Relaxed point defects in ScTaO4 (P2/c)

Each is one defect in a periodic cell, named by the atoms that it adds and removes. Nearby atoms may have rearranged, and its site needn't be the most stable one. Unless it was free, the lattice is the bulk crystal's, which may come from another functional.

One Sc vacancy (O64Sc15Ta16, charge -3), loosely relaxed in r2SCAN:
95
Lattice="9.6132 -5.6897 0.0154 -9.6132 -5.6897 -0.0154 0.2688 -5.6897 -10.2177" pbc="T T T"
O 1.66 -14.744 -9.947
O -3.193 -9.18 -9.908
O 1.627 -9.167 -9.87
O 6.416 -9.152 -9.86
O 6.177 -12.039 -9.751
O 1.492 -6.408 -9.799
O -3.42 -12.06 -9.724
O 1.39 -12.022 -9.728
Ta 2.611 -13.276 -8.975
Ta -2.172 -7.515 -8.957
Ta -2.142 -13.275 -8.912
Sc -4.557 -10.402 -8.944
Sc 0.234 -10.38 -8.943
Sc 5.026 -10.403 -8.943
Ta 2.641 -7.515 -8.929
O 3.889 -12.061 -8.163
O -0.921 -12.022 -8.158
O -5.707 -12.039 -8.135
O -1.024 -6.409 -8.087
O -5.947 -9.152 -8.026
O -1.158 -9.168 -8.016
O 3.661 -9.181 -7.978
O -1.192 -14.744 -7.939
O -3.294 -7.962 -7.355
O 1.582 -13.593 -7.302
O 1.54 -7.953 -7.335
O 6.298 -7.905 -7.302
O -3.472 -10.727 -7.173
O 1.31 -10.733 -7.177
O 6.111 -10.724 -7.181
O 1.418 -5.111 -7.052
Sc 0.167 -6.603 -6.487
Sc 0.158 -12.407 -6.402
Ta -7.065 -9.548 -6.424
Ta -2.225 -9.525 -6.4
Ta 2.559 -9.548 -6.389
Ta 7.393 -9.541 -6.415
Sc -4.656 -6.701 -6.418
Sc 4.968 -6.671 -6.352
O -5.761 -10.687 -5.589
O -0.987 -10.724 -5.604
O 3.808 -10.726 -5.58
O -0.999 -5.024 -5.567
O -1.213 -7.917 -5.464
O -5.995 -7.906 -5.407
O 3.581 -7.929 -5.449
O 8.4 -7.928 -5.421
O 1.479 -9.158 -4.771
O -8.131 -9.126 -4.775
O -3.32 -9.126 -4.793
O 6.275 -9.122 -4.765
O -3.547 -6.331 -4.654
O 1.254 -12.036 -4.645
O 1.229 -6.373 -4.599
O 6.071 -6.329 -4.596
Ta -2.297 -7.514 -3.852
Sc 0.087 -10.386 -3.827
Sc 4.907 -10.362 -3.827
Sc -4.707 -10.334 -3.842
Ta -7.116 -7.514 -3.832
Ta 2.499 -7.533 -3.832
Ta 7.315 -7.533 -3.82
Sc 0.113 -4.696 -3.842
O -1.028 -12.063 -3.069
O 3.743 -6.33 -3.057
O -5.867 -6.331 -3.03
O -1.054 -6.345 -3.023
O -6.094 -9.127 -2.892
O -1.283 -9.126 -2.91
O 3.537 -9.123 -2.887
O -1.28 -3.468 -2.897
O -3.419 -7.905 -2.277
O 1.414 -7.927 -2.232
O 6.233 -7.929 -2.203
O 1.413 -2.227 -2.204
O 1.199 -10.713 -2.101
O -3.609 -5.035 -2.088
O 1.186 -5.034 -2.064
O 5.96 -4.996 -2.079
Ta -2.349 -9.547 -1.26
Sc -4.757 -6.701 -1.266
Sc 0.042 -6.718 -1.266
Sc 4.846 -6.67 -1.299
Ta -2.36 -3.858 -1.279
Ta 2.425 -3.835 -1.268
Ta 2.42 -9.54 -1.236
Sc 0.034 -0.914 -1.181
O -1.218 -10.8 -0.618
O -5.912 -5.034 -0.488
O -1.111 -5.043 -0.492
O 3.672 -5.037 -0.495
O -1.382 -7.903 -0.366
O 3.516 -7.905 -0.35
O -1.339 -2.264 -0.333
O 3.494 -2.272 -0.313

One Ta vacancy (O64Sc16Ta15, charge -5), loosely relaxed in r2SCAN:
95
Lattice="9.6132 -5.6897 0.0154 -9.6132 -5.6897 -0.0154 0.2688 -5.6897 -10.2177" pbc="T T T"
O 1.494 -14.915 -9.993
O 1.314 -11.879 -9.87
O -3.152 -9.14 -9.894
O 1.61 -9.086 -9.876
O 6.403 -9.142 -9.87
O -3.436 -12.035 -9.745
O 6.249 -12.045 -9.736
O 1.38 -6.332 -9.721
Sc 0.322 -10.51 -9.019
Sc -4.601 -10.314 -8.982
Sc 0.268 -16.003 -8.909
Ta -2.209 -13.227 -8.943
Sc 4.958 -10.511 -8.857
Ta -2.124 -7.537 -8.949
Ta 2.64 -7.503 -8.938
O -5.712 -12.023 -8.171
O -0.968 -12.045 -8.141
O -0.897 -6.344 -8.147
O -1.182 -14.83 -7.998
O 3.968 -11.882 -8.007
O -1.123 -9.141 -8.006
O 3.668 -9.088 -8.001
O -5.827 -9.227 -7.898
O -3.221 -7.923 -7.352
O 1.553 -7.933 -7.344
O 6.336 -7.912 -7.293
O -3.457 -10.715 -7.21
O 1.311 -10.726 -7.17
O 1.359 -5.096 -7.187
O 1.379 -13.758 -7.088
O 6.178 -10.723 -7.127
Ta -7.063 -9.416 -6.528
Sc -4.719 -6.729 -6.479
Sc 0.188 -12.377 -6.42
Ta 2.598 -9.584 -6.428
Ta -2.208 -9.533 -6.414
Ta 7.371 -9.523 -6.358
Sc 0.208 -6.693 -6.392
Sc 4.929 -6.599 -6.367
O -5.809 -10.733 -5.557
O -0.99 -10.698 -5.565
O -0.963 -5.012 -5.611
O 3.804 -10.721 -5.535
O -1.205 -7.913 -5.45
O 3.606 -7.933 -5.486
O -1.219 -13.591 -5.433
O -6.009 -7.962 -5.386
O 1.466 -9.136 -4.861
O -3.321 -9.138 -4.799
O 6.286 -9.135 -4.742
O 1.25 -12.052 -4.614
O 1.25 -6.396 -4.629
O -3.539 -6.346 -4.622
O 6.065 -6.326 -4.62
O 1.535 -3.513 -4.634
Sc -4.763 -10.339 -3.877
Sc 4.886 -10.41 -3.819
Sc 0.16 -10.339 -3.797
Ta -7.152 -7.576 -3.829
Ta 2.549 -7.576 -3.844
Ta -2.301 -7.519 -3.837
Ta 7.312 -7.501 -3.821
Sc 0.124 -4.719 -3.842
O -1.063 -6.346 -3.051
O -1.054 -12.016 -3.038
O 3.474 -9.203 -3.026
O -5.852 -6.396 -3.045
O 3.761 -6.363 -3.044
O -1.282 -9.138 -2.876
O -1.276 -3.446 -2.917
O -6.07 -9.137 -2.812
O 1.406 -7.962 -2.288
O -3.396 -7.913 -2.223
O 6.23 -7.901 -2.225
O 1.405 -2.243 -2.172
O 1.206 -10.732 -2.115
O -3.641 -5.012 -2.063
O 1.206 -5.03 -2.125
O 6 -5.007 -2.092
Ta -2.394 -9.533 -1.259
Sc -4.811 -6.693 -1.282
Ta -2.361 -3.833 -1.301
Sc 0.082 -0.909 -1.289
Sc 0.118 -6.727 -1.194
Sc 4.823 -6.687 -1.238
Ta 2.412 -3.895 -1.229
Ta 2.461 -9.416 -1.145
O 3.631 -8.067 -0.573
O -1.145 -10.715 -0.464
O -5.961 -5.096 -0.486
O -1.168 -5.034 -0.531
O 3.699 -5.036 -0.488
O -1.325 -2.222 -0.366
O -1.38 -7.923 -0.322
O 3.458 -2.244 -0.314

One interstitial O atom (O65Sc16Ta16, charge -2), loosely relaxed in r2SCAN:
97
Lattice="9.6132 -5.6897 0.0154 -9.6132 -5.6897 -0.0154 0.2688 -5.6897 -10.2177" pbc="T T T"
O -3.152 -14.852 -9.925
O 1.645 -14.865 -9.897
O 1.629 -9.16 -9.922
O -3.375 -12.058 -9.763
O -3.195 -9.158 -9.841
O 1.382 -6.398 -9.788
O 1.419 -12.048 -9.735
O 6.167 -12.043 -9.719
Sc 0.237 -16.099 -8.965
Ta -2.089 -13.234 -8.984
Ta 2.645 -7.526 -8.958
Ta 2.664 -13.253 -8.95
Sc -4.57 -10.463 -8.897
Sc 0.266 -10.348 -8.912
Sc 5.055 -10.349 -8.941
Ta -2.218 -7.504 -8.864
O -0.867 -12.035 -8.163
O -0.917 -6.358 -8.154
O -5.694 -12.1 -8.129
O 3.893 -12.045 -8.145
O -1.134 -14.847 -8.004
O -5.931 -9.163 -8.003
O -1.169 -9.15 -7.969
O 3.667 -9.163 -7.975
O 6.4 -7.946 -7.45
O 1.508 -7.988 -7.401
O 1.569 -13.646 -7.346
O -3.29 -7.941 -7.275
O -3.457 -10.776 -7.155
O 1.352 -10.737 -7.174
O 6.139 -10.713 -7.151
O 1.416 -5.088 -7.247
Sc 0.22 -12.389 -6.402
Ta -7.036 -9.582 -6.377
Ta -2.237 -9.573 -6.364
Ta 2.575 -9.525 -6.357
Sc 0.193 -6.692 -6.387
Sc -4.658 -6.648 -6.375
Ta 7.338 -9.487 -6.301
Sc 5.07 -6.855 -6.263
O -0.844 -5.036 -5.823
O -5.771 -10.742 -5.595
O -0.946 -10.716 -5.613
O -1.197 -13.554 -5.497
O 3.855 -10.659 -5.547
O -5.999 -7.932 -5.467
O 3.395 -7.825 -5.499
O -1.211 -7.922 -5.437
O 5.788 -8.583 -5.205
O -8.145 -9.14 -4.805
O -3.324 -9.12 -4.772
O 1.441 -9.143 -4.763
O 1.288 -12.041 -4.63
O -3.549 -6.338 -4.631
O 1.184 -6.311 -4.576
O 6.156 -6.238 -4.545
O -2.263 -4.052 -4.216
Sc -4.671 -10.397 -3.855
Sc 5.154 -10.204 -3.858
Sc -0.14 -4.586 -3.893
Sc 0.083 -10.422 -3.814
Ta 7.296 -7.649 -3.849
Ta -7.041 -7.503 -3.845
Ta -2.3 -7.525 -3.84
Ta 2.436 -7.5 -3.827
O -1.104 -12.015 -3.096
O -5.805 -6.314 -3.078
O 3.736 -6.357 -3.039
O -1.079 -6.317 -3.024
O -6.052 -9.14 -2.92
O -1.272 -9.135 -2.91
O 3.535 -9.144 -2.909
O -0.985 -3.112 -2.489
O 6.161 -8.017 -2.254
O 1.397 -7.951 -2.203
O -3.38 -7.939 -2.234
O 1.529 -2.197 -2.206
O 1.192 -10.764 -2.075
O 1.166 -5 -2.111
O 5.989 -5.052 -2.043
O -3.579 -5.02 -2.02
Sc -0.057 -1.177 -1.373
Ta -2.344 -9.578 -1.3
Ta 2.455 -9.588 -1.312
Sc -4.754 -6.684 -1.306
Sc 0.063 -6.653 -1.29
Sc 4.829 -6.708 -1.287
Ta 2.444 -3.865 -1.318
Ta -2.342 -3.823 -1.197
O -1.118 -10.777 -0.517
O -5.921 -5.059 -0.478
O 3.689 -5.047 -0.489
O -1.285 -7.967 -0.378
O -1.115 -5.05 -0.436
O 3.473 -7.949 -0.345
O 3.501 -2.268 -0.318
O -1.39 -2.232 -0.201

One interstitial O atom (O65Sc16Ta16, charge -1, atomic moments summing to 0.9 μB), loosely relaxed in r2SCAN:
97
Lattice="9.6132 -5.6897 0.0154 -9.6132 -5.6897 -0.0154 0.2688 -5.6897 -10.2177" pbc="T T T"
O 1.638 -14.853 -9.891
O -3.155 -14.843 -9.921
O -3.18 -9.152 -9.858
O 1.629 -9.151 -9.91
O -3.382 -12.047 -9.757
O 1.395 -6.378 -9.767
O 1.414 -12.042 -9.744
O 6.186 -12.04 -9.724
Sc 0.241 -16.088 -8.954
Ta -2.107 -13.22 -8.984
Ta 2.655 -13.237 -8.949
Sc -4.56 -10.423 -8.921
Sc 0.262 -10.361 -8.919
Sc 5.056 -10.355 -8.946
Ta -2.193 -7.513 -8.894
Ta 2.652 -7.526 -8.943
O -0.876 -12.042 -8.153
O 3.893 -12.038 -8.153
O -0.909 -6.354 -8.152
O -5.695 -12.076 -8.13
O -1.142 -14.849 -7.993
O -5.928 -9.15 -8.004
O 3.669 -9.158 -7.978
O -1.151 -9.148 -7.976
O 1.524 -7.97 -7.379
O 6.387 -7.935 -7.432
O 1.567 -13.638 -7.34
O -3.273 -7.944 -7.301
O -3.461 -10.76 -7.168
O 1.34 -10.74 -7.172
O 6.148 -10.734 -7.171
O 1.395 -5.07 -7.226
Sc 0.2 -12.396 -6.392
Ta -7.025 -9.57 -6.392
Ta -2.228 -9.565 -6.375
Ta 2.571 -9.538 -6.368
Sc -4.654 -6.675 -6.394
Sc 0.189 -6.691 -6.387
Ta 7.346 -9.511 -6.345
Sc 5.042 -6.786 -6.319
O -0.873 -5.028 -5.744
O -5.766 -10.738 -5.601
O -0.957 -10.726 -5.6
O 3.823 -10.705 -5.563
O -1.226 -13.583 -5.471
O -5.996 -7.937 -5.457
O 3.455 -7.848 -5.489
O -1.204 -7.926 -5.439
O 5.758 -8.717 -5.22
O -8.125 -9.136 -4.799
O -3.314 -9.128 -4.777
O 1.459 -9.139 -4.767
O 1.275 -12.044 -4.623
O -3.555 -6.357 -4.644
O 1.219 -6.315 -4.591
O 6.132 -6.255 -4.575
O -2.488 -3.967 -4.218
Sc -0.004 -4.614 -3.872
Sc -4.68 -10.375 -3.847
Sc 0.101 -10.4 -3.824
Sc 5.038 -10.301 -3.831
Ta 7.297 -7.573 -3.828
Ta -7.055 -7.505 -3.845
Ta -2.295 -7.523 -3.842
Ta 2.467 -7.507 -3.824
O -1.085 -12.034 -3.063
O -5.811 -6.314 -3.069
O 3.754 -6.354 -3.04
O -1.079 -6.297 -3.043
O -6.053 -9.129 -2.906
O -1.263 -9.132 -2.905
O 3.533 -9.143 -2.899
O -1.009 -3.247 -2.584
O 6.197 -7.984 -2.238
O -3.375 -7.937 -2.235
O 1.406 -7.944 -2.211
O 1.51 -2.204 -2.206
O 1.192 -10.753 -2.071
O 1.194 -5.017 -2.107
O 6.002 -5.047 -2.056
O -3.597 -5.031 -2.016
Ta -2.342 -9.569 -1.298
Ta 2.449 -9.575 -1.294
Sc -4.754 -6.695 -1.292
Sc 0.056 -6.666 -1.293
Sc 4.84 -6.705 -1.278
Ta 2.449 -3.86 -1.297
Sc -0.003 -1.114 -1.322
Ta -2.331 -3.845 -1.225
O -1.11 -10.763 -0.507
O -5.925 -5.055 -0.479
O 3.697 -5.044 -0.488
O -1.29 -7.962 -0.366
O -1.115 -5.063 -0.437
O 3.474 -7.946 -0.338
O 3.497 -2.264 -0.31
O -1.364 -2.237 -0.246

One interstitial O atom (O65Sc16Ta16, charge -3, atomic moments summing to 0.8 μB), loosely relaxed in r2SCAN:
97
Lattice="9.6132 -5.6897 0.0154 -9.6132 -5.6897 -0.0154 0.2688 -5.6897 -10.2177" pbc="T T T"
O 1.643 -14.864 -9.897
O -3.162 -14.848 -9.944
O 1.629 -9.162 -9.93
O -3.198 -9.161 -9.83
O 1.376 -6.4 -9.789
O -3.381 -12.075 -9.75
O 1.418 -12.047 -9.738
O 6.176 -12.048 -9.73
Sc 0.223 -16.097 -8.961
Ta -2.078 -13.258 -8.971
Ta 2.666 -13.253 -8.956
Ta 2.636 -7.526 -8.96
Sc -4.562 -10.473 -8.908
Sc 0.257 -10.343 -8.925
Sc 5.075 -10.349 -8.919
Ta -2.22 -7.502 -8.854
O 3.897 -12.05 -8.156
O -0.864 -12.035 -8.172
O -1.145 -14.855 -8.053
O -5.704 -12.099 -8.132
O -0.913 -6.362 -8.144
O -5.93 -9.17 -8.016
O -1.175 -9.159 -7.964
O 3.658 -9.157 -7.973
O 1.578 -13.643 -7.351
O 1.489 -7.981 -7.408
O 6.396 -7.936 -7.433
O -3.291 -7.947 -7.271
O -3.463 -10.775 -7.163
O 1.352 -10.726 -7.191
O 6.126 -10.711 -7.172
O 1.413 -5.08 -7.241
Sc 0.232 -12.379 -6.414
Ta -7.028 -9.574 -6.382
Ta -2.24 -9.584 -6.364
Ta 2.562 -9.52 -6.355
Sc 0.188 -6.674 -6.378
Sc -4.636 -6.614 -6.388
Sc 5.056 -6.861 -6.26
Ta 7.33 -9.44 -6.234
O -0.846 -5.024 -5.802
O -5.768 -10.738 -5.602
O -0.935 -10.713 -5.62
O 3.834 -10.662 -5.551
O -1.111 -13.571 -5.512
O -5.988 -7.924 -5.481
O 3.346 -7.799 -5.52
O -1.212 -7.919 -5.443
O 5.7 -8.616 -5.155
O -8.122 -9.149 -4.798
O -3.319 -9.124 -4.771
O 1.43 -9.146 -4.758
O 1.304 -12.042 -4.636
O -3.55 -6.354 -4.624
O 1.178 -6.309 -4.565
O 6.17 -6.227 -4.594
O -2.268 -4.056 -4.148
Sc -4.659 -10.417 -3.864
Sc 5.156 -10.218 -3.859
Ta 7.289 -7.682 -3.894
Ta -7.026 -7.501 -3.854
Sc -0.14 -4.568 -3.882
Sc 0.073 -10.451 -3.806
Ta -2.292 -7.53 -3.842
Ta 2.424 -7.504 -3.824
O -1.097 -11.998 -3.085
O 3.747 -6.37 -3.053
O -5.79 -6.318 -3.078
O -1.075 -6.322 -3.024
O 3.519 -9.151 -2.912
O -6.039 -9.147 -2.927
O -1.269 -9.132 -2.913
O -0.965 -3.105 -2.462
O 6.181 -8.013 -2.212
O -3.38 -7.94 -2.24
O 1.39 -7.943 -2.195
O 1.552 -2.188 -2.21
O 1.191 -10.763 -2.07
O 5.989 -5.05 -2.053
O 1.176 -4.997 -2.111
O -3.605 -5.024 -1.991
Sc -0.076 -1.187 -1.392
Ta -2.342 -9.579 -1.306
Ta 2.45 -9.59 -1.313
Sc -4.74 -6.683 -1.299
Sc 4.843 -6.712 -1.29
Sc 0.054 -6.64 -1.289
Ta 2.459 -3.862 -1.319
Ta -2.352 -3.803 -1.207
O -1.121 -10.774 -0.513
O -5.93 -5.062 -0.477
O 3.696 -5.047 -0.496
O -1.29 -7.959 -0.391
O 3.473 -7.948 -0.351
O -1.111 -5.042 -0.444
O 3.499 -2.265 -0.317
O -1.376 -2.246 -0.17

One interstitial Sc atom (O64Sc17Ta16, charge +3), loosely relaxed in r2SCAN:
97
Lattice="9.6132 -5.6897 0.0154 -9.6132 -5.6897 -0.0154 0.2688 -5.6897 -10.2177" pbc="T T T"
O 1.603 -14.79 -9.865
O -3.242 -9.075 -9.862
O 1.626 -9.087 -9.908
O -3.184 -14.817 -9.845
O -3.398 -11.975 -9.831
O 1.381 -12.004 -9.764
O 6.218 -11.993 -9.719
O 1.407 -6.313 -9.745
Ta -2.157 -13.135 -9.017
Sc -4.599 -10.382 -8.972
Sc 0.263 -10.36 -8.995
Sc 0.281 -16.072 -8.94
Ta 2.648 -13.144 -8.949
Sc 5.032 -10.358 -8.899
Ta 2.643 -7.501 -8.945
Ta -2.158 -7.441 -8.889
O -5.728 -12.002 -8.17
O -0.92 -11.996 -8.172
O 3.915 -12.004 -8.131
O -1.138 -9.129 -8.066
O -0.918 -6.284 -8.073
O -1.079 -14.768 -8.047
O -5.919 -9.099 -8.048
O 3.665 -9.088 -7.988
O 1.588 -13.591 -7.352
O 6.372 -7.901 -7.357
O -3.217 -7.917 -7.318
O 1.551 -7.88 -7.322
O -3.472 -10.756 -7.243
O 1.313 -10.699 -7.217
O 6.177 -10.702 -7.151
O 1.332 -5.01 -7.161
Ta -2.181 -9.606 -6.495
Ta -6.975 -9.52 -6.476
Ta 7.415 -9.419 -6.529
Sc 0.191 -12.387 -6.419
Ta 2.531 -9.506 -6.421
Sc -4.608 -6.686 -6.391
Sc 4.945 -6.688 -6.391
Sc 0.177 -6.659 -6.336
O -0.973 -10.751 -5.61
O -5.794 -10.731 -5.615
O 3.781 -10.735 -5.648
O -1.241 -13.587 -5.462
O -1.174 -8.009 -5.465
O -5.951 -7.93 -5.454
O -1.008 -4.915 -5.479
O 3.628 -7.966 -5.372
O -8.085 -9.026 -4.897
O -3.326 -9.247 -4.849
O 6.29 -9.209 -4.762
O 1.485 -9.104 -4.783
O 1.292 -12.002 -4.664
O -3.498 -6.46 -4.571
O 6.049 -6.356 -4.637
O 1.281 -6.258 -4.61
Sc 0.156 -10.402 -3.859
Sc 4.583 -10.235 -3.877
Ta -7.075 -7.493 -3.886
Sc -4.745 -10.407 -3.832
Ta -2.299 -7.908 -3.845
Ta 2.487 -7.492 -3.809
Ta 7.318 -7.463 -3.831
Sc -2.287 -5.041 -3.844
Sc 0.452 -4.523 -3.788
O -1.095 -6.47 -3.115
O -5.866 -6.27 -3.071
O -1.023 -12.044 -3.044
O 3.738 -6.32 -3.011
O -6.079 -9.112 -2.913
O -1.259 -3.517 -2.913
O -1.268 -9.249 -2.844
O 3.494 -9.035 -2.808
O 1.386 -2.293 -2.319
O -3.419 -8.012 -2.225
O 1.365 -7.933 -2.238
O 6.269 -7.898 -2.214
O -3.572 -4.915 -2.212
O 1.206 -10.734 -2.078
O 5.998 -5.063 -2.066
O 1.245 -5.051 -2.024
Sc -4.766 -6.669 -1.341
Sc 0.021 -6.689 -1.303
Sc 4.839 -6.696 -1.254
Ta 2.496 -3.82 -1.254
Sc 0.08 -1.002 -1.292
Ta -2.406 -9.61 -1.195
Ta 2.389 -9.522 -1.222
Ta -2.39 -3.727 -1.143
O -5.915 -5.01 -0.535
O -1.152 -5.013 -0.524
O 3.714 -5.011 -0.458
O -1.116 -10.759 -0.45
O -6.144 -7.884 -0.373
O -1.37 -7.92 -0.373
O 3.439 -7.902 -0.331
O -1.345 -2.209 -0.317

One interstitial Sc atom (O64Sc17Ta16, charge +2, atomic moments summing to 0.9 μB), loosely relaxed in r2SCAN:
97
Lattice="9.6132 -5.6897 0.0154 -9.6132 -5.6897 -0.0154 0.2688 -5.6897 -10.2177" pbc="T T T"
O -3.184 -14.818 -9.856
O 1.605 -14.792 -9.87
O -3.238 -9.068 -9.856
O 1.626 -9.091 -9.904
O -3.4 -11.979 -9.817
O 1.382 -12.007 -9.757
O 6.216 -11.992 -9.721
O 1.408 -6.313 -9.744
Ta -2.153 -13.144 -9.013
Sc -4.589 -10.374 -8.972
Sc 0.257 -10.358 -8.99
Sc 0.271 -16.064 -8.94
Ta 2.647 -13.151 -8.948
Sc 5.037 -10.357 -8.903
Ta -2.164 -7.452 -8.895
Ta 2.646 -7.502 -8.947
O -5.727 -12.002 -8.17
O -0.92 -11.994 -8.171
O -1.082 -14.761 -8.054
O 3.913 -12.007 -8.138
O -1.137 -9.129 -8.054
O -0.916 -6.29 -8.091
O -5.923 -9.102 -8.042
O 3.666 -9.092 -7.992
O 6.365 -7.894 -7.37
O 1.583 -13.592 -7.348
O -3.221 -7.918 -7.314
O 1.553 -7.885 -7.325
O -3.471 -10.749 -7.238
O 1.312 -10.699 -7.216
O 6.169 -10.703 -7.154
O 1.334 -5.013 -7.171
Ta -2.188 -9.597 -6.477
Ta -6.985 -9.523 -6.463
Ta 7.407 -9.423 -6.514
Sc 0.188 -12.382 -6.417
Ta 2.538 -9.512 -6.416
Sc -4.612 -6.688 -6.387
Sc 4.95 -6.687 -6.397
Sc 0.175 -6.658 -6.35
O 3.777 -10.746 -5.655
O -5.791 -10.731 -5.617
O -0.97 -10.747 -5.608
O -1.235 -13.58 -5.459
O -1.172 -7.996 -5.467
O -5.963 -7.933 -5.453
O -0.991 -4.921 -5.513
O 3.633 -7.967 -5.386
O -8.095 -9.051 -4.883
O -3.318 -9.244 -4.84
O 6.278 -9.176 -4.776
O 1.492 -9.117 -4.781
O 1.281 -12.011 -4.659
O -3.526 -6.452 -4.578
O 1.297 -6.291 -4.627
O 6.051 -6.345 -4.64
Sc 0.148 -10.395 -3.854
Sc 4.634 -10.281 -3.874
Ta -7.091 -7.508 -3.881
Sc -4.736 -10.396 -3.838
Ta -2.295 -7.848 -3.845
Ta 2.504 -7.509 -3.813
Ta 7.319 -7.452 -3.831
Sc -2.291 -5.002 -3.846
Sc 0.397 -4.582 -3.798
O -1.062 -6.455 -3.112
O -5.883 -6.297 -3.06
O -1.026 -12.034 -3.038
O 3.747 -6.325 -3.017
O -1.272 -9.245 -2.851
O -6.082 -9.12 -2.912
O -1.252 -3.484 -2.899
O 3.508 -9.055 -2.813
O 1.388 -2.285 -2.297
O -3.417 -7.997 -2.223
O 1.376 -7.935 -2.239
O 6.261 -7.89 -2.216
O -3.593 -4.922 -2.179
O 1.204 -10.733 -2.075
O 5.995 -5.057 -2.068
O 1.248 -5.059 -2.019
Sc -4.761 -6.661 -1.336
Sc 0.024 -6.69 -1.305
Sc 4.839 -6.692 -1.257
Ta 2.487 -3.823 -1.26
Sc 0.074 -1 -1.283
Ta -2.399 -9.598 -1.214
Ta 2.399 -9.524 -1.232
Ta -2.381 -3.733 -1.161
O -1.117 -10.752 -0.455
O -5.919 -5.012 -0.523
O -1.144 -5.014 -0.521
O 3.714 -5.009 -0.46
O -6.143 -7.886 -0.369
O -1.367 -7.919 -0.377
O 3.443 -7.902 -0.331
O -1.339 -2.204 -0.305

One interstitial Ta atom (O64Sc16Ta17, charge +5), loosely relaxed in r2SCAN:
97
Lattice="9.6132 -5.6897 0.0154 -9.6132 -5.6897 -0.0154 0.2688 -5.6897 -10.2177" pbc="T T T"
O 1.579 -14.813 -9.968
O -3.226 -9.16 -9.888
O 6.477 -9.201 -9.905
O 1.56 -9.117 -9.916
O -3.438 -12.062 -9.78
O 1.401 -12.012 -9.688
O 6.197 -12.027 -9.688
O 1.426 -6.341 -9.723
Sc 0.244 -16.046 -8.977
Ta -2.191 -13.24 -8.993
Ta 2.653 -13.239 -8.954
Sc -4.578 -10.413 -8.958
Sc 0.212 -10.356 -8.924
Sc 5.033 -10.334 -8.946
Ta -2.2 -7.551 -8.944
Ta 2.649 -7.549 -8.909
O -0.969 -12.033 -8.178
O 3.868 -12.025 -8.198
O -0.945 -6.325 -8.214
O -5.718 -12.061 -8.137
O -1.107 -14.81 -7.987
O -5.933 -9.159 -8.029
O 3.591 -9.199 -7.981
O -1.125 -9.124 -7.934
O 1.57 -13.702 -7.372
O 6.343 -7.982 -7.38
O -3.255 -7.972 -7.309
O 1.526 -7.975 -7.298
O -3.457 -10.756 -7.173
O 1.256 -10.811 -7.164
O 6.113 -10.748 -7.193
O 1.337 -5.073 -7.217
Sc 0.127 -12.57 -6.541
Sc -4.718 -6.697 -6.499
Sc 0.145 -6.623 -6.541
Ta -6.993 -9.622 -6.42
Ta 2.491 -9.616 -6.424
Ta 7.387 -9.586 -6.427
Ta -2.247 -9.549 -6.424
Sc 5.016 -6.73 -6.405
O -5.792 -10.815 -5.559
O 3.726 -10.775 -5.599
O -0.993 -5.065 -5.59
O -0.98 -10.738 -5.483
O -5.993 -8.003 -5.472
O 3.613 -8.019 -5.428
O 8.385 -7.984 -5.418
O -1.242 -7.878 -5.391
O 6.243 -9.159 -4.801
O -3.339 -9.087 -4.795
O 1.508 -3.531 -4.807
O 1.208 -12.182 -4.67
O 1.339 -9.363 -4.692
O -3.669 -6.252 -4.73
O 1.279 -6.522 -4.628
O 6.079 -6.37 -4.608
Sc 4.818 -10.381 -3.861
Ta 7.204 -7.685 -3.854
Ta -2.631 -7.469 -3.879
Ta 0.092 -10.875 -3.838
Sc -4.635 -10.381 -3.824
Sc 0.09 -7.985 -3.842
Ta -7.018 -7.683 -3.832
Ta 2.815 -7.471 -3.808
Sc 0.092 -4.649 -3.844
O -1.095 -6.523 -3.055
O -5.894 -6.37 -3.075
O -1.019 -12.185 -3.014
O -1.147 -9.37 -2.989
O 3.852 -6.253 -2.955
O -6.058 -9.159 -2.883
O 3.525 -9.087 -2.887
O -1.323 -3.532 -2.876
O -3.424 -8.02 -2.257
O 1.424 -7.878 -2.293
O 1.414 -2.296 -2.253
O 1.171 -10.741 -2.202
O 6.179 -8.002 -2.213
O -3.635 -5.125 -2.142
O 1.176 -5.064 -2.096
O 6.072 -5.086 -2.07
Ta -2.305 -9.618 -1.259
Ta 2.436 -9.549 -1.258
Sc -4.828 -6.731 -1.279
Ta -2.433 -3.932 -1.278
Sc 4.901 -6.697 -1.186
Ta 2.411 -3.897 -1.242
Sc 0.042 -6.624 -1.141
Sc 0.06 -1.194 -1.138
O -1.07 -10.814 -0.52
O -5.968 -5.065 -0.523
O -1.152 -5.074 -0.465
O 3.684 -5.059 -0.478
O -1.338 -7.977 -0.387
O 3.44 -7.972 -0.375
O -1.384 -2.324 -0.31
O 3.457 -2.291 -0.29
